Relaxed crystal structures

AgTaO3 (Cmcm), relaxed in r2SCAN:
{"group": "Cmcm", "cell": {"a": 7.813, "b": 7.877, "c": 7.874}, "sites": [["Ag", "4c", 0, 0.0042, 0.25], ["Ag", "4c", 0, 0.5056, 0.25], ["Ta", "8d", 0.25, 0.25, 0], ["O", "8e", 0.2146, 0, 0], ["O", "8f", 0, 0.2835, 0.0347], ["O", "8g", 0.2149, 0.7445, 0.25]]}
